Relaxed surfaces of OBa20Te19 (Cc)

Miller indices refer to the conventional cell with roughly a = 35.7 Å, b = 14.0 Å, c = 14.0 Å, beta = 101.3°. A slab's termination, or an adsorbate's site, needn't be the most stable one. Unless it was free, the lattice is the bulk crystal's, which may come from another functional.

A (100) slab (40 Ba, 2 O and 38 Te atoms), relaxed in RPBE with the first 48 atoms held:
80
Lattice="14.3154 0 0 0 14.3237 0 0 0 30.1712" pbc="T T F"
Ba 14.189 7.043 11.047
Ba 0.127 14.205 11.047
Te 3.553 7.114 11.412
Te 10.762 14.276 11.412
Te 0.003 3.457 11.457
Ba 3.562 3.542 11.487
Te 7.154 3.541 11.471
Ba 10.745 3.524 11.485
Ba 7.166 7.123 11.482
Te 14.312 10.619 11.457
Ba 3.571 10.685 11.485
Te 7.161 10.703 11.471
Ba 10.754 10.704 11.487
Ba 7.15 14.284 11.482
Te 10.672 7.124 11.553
Te 3.644 14.286 11.553
Ba 0.004 3.503 15.012
Ba 7.159 3.533 15.019
Ba 3.529 7.102 15.024
Ba 7.156 10.695 15.019
Ba 14.311 10.665 15.012
Ba 10.787 14.264 15.024
Te 3.587 3.53 15.074
Te 10.735 3.516 15.069
Te 7.141 7.114 15.065
Ba 10.766 7.104 15.068
Te 14.307 7.08 15.056
Te 3.581 10.677 15.069
Te 10.729 10.692 15.074
Te 0.009 14.242 15.056
Ba 3.549 14.266 15.068
Te 7.174 14.276 15.065
Ba 3.565 3.521 18.634
Te 7.172 3.54 18.603
Ba 10.778 3.513 18.628
Ba 0.005 7.087 18.61
Ba 7.156 7.121 18.609
Ba 3.537 10.675 18.628
Te 7.143 10.702 18.603
Ba 10.751 10.683 18.634
Ba 14.31 14.249 18.61
Ba 7.159 14.283 18.609
Te 0.012 3.505 18.662
Te 3.591 7.1 18.653
Te 10.729 7.095 18.667
Te 14.303 10.667 18.662
Te 3.587 14.257 18.667
Te 10.725 14.261 18.653
Te 10.714 3.431 7.794
Te 3.427 3.661 7.831
Te 3.602 10.592 7.794
Te 10.888 10.823 7.831
Te 7.317 7.115 7.879
Te 6.999 14.277 7.879
Ba 7.11 3.538 8.006
Ba 3.967 7.129 8.016
Ba 7.206 10.7 8.006
Ba 10.349 14.291 8.016
Ba 14.136 4.231 8.108
Ba 11.135 7.083 8.15
Ba 0.179 11.393 8.108
Ba 3.181 14.245 8.15
O 13.459 6.423 8.712
O 0.856 13.585 8.712
Ba 0.004 3.514 22.132
Ba 7.164 3.527 22.085
Ba 3.579 7.1 22.124
Ba 10.737 7.1 22.131
Ba 7.152 10.689 22.085
Ba 14.311 10.676 22.132
Ba 3.578 14.261 22.131
Ba 10.736 14.262 22.124
Te 3.584 3.52 22.215
Te 10.741 3.518 22.213
Te 0.001 7.095 22.214
Te 7.157 7.108 22.2
Te 3.574 10.68 22.213
Te 10.731 10.681 22.215
Te -0.001 14.257 22.214
Te 7.158 14.27 22.2

A (100) slab (40 Ba, 2 O and 38 Te atoms), relaxed in RPBE with the first 62 atoms held:
80
Lattice="14.3154 0 0 0 14.3237 0 0 0 30.1712" pbc="T T F"
Te 3.584 3.52 6.706
Te 10.741 3.518 6.708
Te 0.001 7.095 6.707
Te 7.157 7.108 6.721
Te 3.574 10.68 6.708
Te 10.731 10.681 6.706
Te -0.001 14.257 6.707
Te 7.158 14.27 6.721
Ba 0.004 3.514 6.789
Ba 7.164 3.527 6.837
Ba 3.579 7.1 6.797
Ba 10.737 7.1 6.791
Ba 7.152 10.689 6.837
Ba 14.311 10.676 6.789
Ba 3.578 14.261 6.791
Ba 10.736 14.262 6.797
Te 0.012 3.505 10.259
Ba 3.565 3.521 10.287
Te 7.172 3.54 10.318
Ba 10.778 3.513 10.293
Ba 0.005 7.087 10.311
Te 3.591 7.1 10.268
Ba 7.156 7.121 10.312
Te 10.729 7.095 10.254
Ba 3.537 10.675 10.293
Te 7.143 10.702 10.318
Ba 10.751 10.683 10.287
Te 14.303 10.667 10.259
Ba 14.31 14.249 10.311
Te 3.587 14.257 10.254
Ba 7.159 14.283 10.312
Te 10.725 14.261 10.268
Te 3.587 3.53 13.847
Te 10.729 10.692 13.847
Ba 0.004 3.503 13.909
Ba 7.159 3.533 13.902
Te 10.735 3.516 13.852
Ba 3.529 7.102 13.897
Te 7.141 7.114 13.856
Ba 10.766 7.104 13.853
Te 14.307 7.08 13.865
Te 3.581 10.677 13.852
Ba 7.156 10.695 13.902
Ba 14.311 10.665 13.909
Te 0.009 14.242 13.865
Ba 3.549 14.266 13.853
Te 7.174 14.276 13.856
Ba 10.787 14.264 13.897
Ba 3.562 3.542 17.434
Ba 10.745 3.524 17.436
Ba 7.166 7.123 17.439
Te 10.672 7.124 17.368
Ba 3.571 10.685 17.436
Ba 10.754 10.704 17.434
Te 3.644 14.286 17.368
Ba 7.15 14.284 17.439
Te 0.003 3.457 17.464
Te 7.154 3.541 17.45
Te 3.553 7.114 17.509
Te 14.312 10.619 17.464
Te 7.161 10.703 17.45
Te 10.762 14.276 17.509
Ba 14.185 7.048 17.774
Ba 0.13 14.21 17.774
O 13.473 6.443 20.144
O 0.842 13.605 20.144
Ba 14.147 4.265 20.788
Ba 11.171 7.107 20.751
Ba 0.169 11.427 20.788
Ba 3.145 14.269 20.751
Ba 7.113 3.546 20.916
Ba 3.958 7.143 20.904
Ba 7.202 10.708 20.916
Ba 10.357 14.305 20.904
Te 7.313 7.123 21.033
Te 7.003 14.285 21.033
Te 10.72 3.449 21.115
Te 3.431 3.672 21.082
Te 3.596 10.61 21.115
Te 10.884 10.834 21.082

A (100) slab with H added as an adsorbate (40 Ba, 1 H, 2 O and 38 Te atoms, net moment 1 μB), relaxed in RPBE with the first 62 atoms held:
81
Lattice="14.3154 0 0 0 14.3237 0 0 0 30.1712" pbc="T T F"
Te 3.584 3.52 6.706
Te 10.741 3.518 6.708
Te 0.001 7.095 6.707
Te 7.157 7.108 6.721
Te 3.574 10.68 6.708
Te 10.731 10.681 6.706
Te -0.001 14.257 6.707
Te 7.158 14.27 6.721
Ba 0.004 3.514 6.789
Ba 7.164 3.527 6.837
Ba 3.579 7.1 6.797
Ba 10.737 7.1 6.791
Ba 7.152 10.689 6.837
Ba 14.311 10.676 6.789
Ba 3.578 14.261 6.791
Ba 10.736 14.262 6.797
Te 0.012 3.505 10.259
Ba 3.565 3.521 10.287
Te 7.172 3.54 10.318
Ba 10.778 3.513 10.293
Ba 0.005 7.087 10.311
Te 3.591 7.1 10.268
Ba 7.156 7.121 10.312
Te 10.729 7.095 10.254
Ba 3.537 10.675 10.293
Te 7.143 10.702 10.318
Ba 10.751 10.683 10.287
Te 14.303 10.667 10.259
Ba 14.31 14.249 10.311
Te 3.587 14.257 10.254
Ba 7.159 14.283 10.312
Te 10.725 14.261 10.268
Te 3.587 3.53 13.847
Te 10.729 10.692 13.847
Ba 0.004 3.503 13.909
Ba 7.159 3.533 13.902
Te 10.735 3.516 13.852
Ba 3.529 7.102 13.897
Te 7.141 7.114 13.856
Ba 10.766 7.104 13.853
Te 14.307 7.08 13.865
Te 3.581 10.677 13.852
Ba 7.156 10.695 13.902
Ba 14.311 10.665 13.909
Te 0.009 14.242 13.865
Ba 3.549 14.266 13.853
Te 7.174 14.276 13.856
Ba 10.787 14.264 13.897
Ba 3.562 3.542 17.434
Ba 10.745 3.524 17.436
Ba 7.166 7.123 17.439
Te 10.672 7.124 17.368
Ba 3.571 10.685 17.436
Ba 10.754 10.704 17.434
Te 3.644 14.286 17.368
Ba 7.15 14.284 17.439
Te 0.003 3.457 17.464
Te 7.154 3.541 17.45
Te 3.553 7.114 17.509
Te 14.312 10.619 17.464
Te 7.161 10.703 17.45
Te 10.762 14.276 17.509
Ba 14.233 7.087 17.538
Ba 0.139 14.18 17.826
O 13.423 6.571 20.148
O 0.842 13.546 20.169
H 14.044 7.109 20.69
Ba 14.262 4.212 20.834
Ba 10.86 7.147 20.794
Ba 0.207 11.332 20.829
Ba 3.163 14.219 20.759
Ba 7.086 3.535 20.913
Ba 7.186 10.725 20.916
Ba 10.389 14.306 20.905
Te 3.453 3.581 21.036
Te 7.268 7.115 21.037
Ba 3.791 7.162 20.983
Te 7.05 14.299 21.031
Te 10.789 3.489 21.093
Te 3.667 10.664 21.076
Te 10.865 10.807 21.062
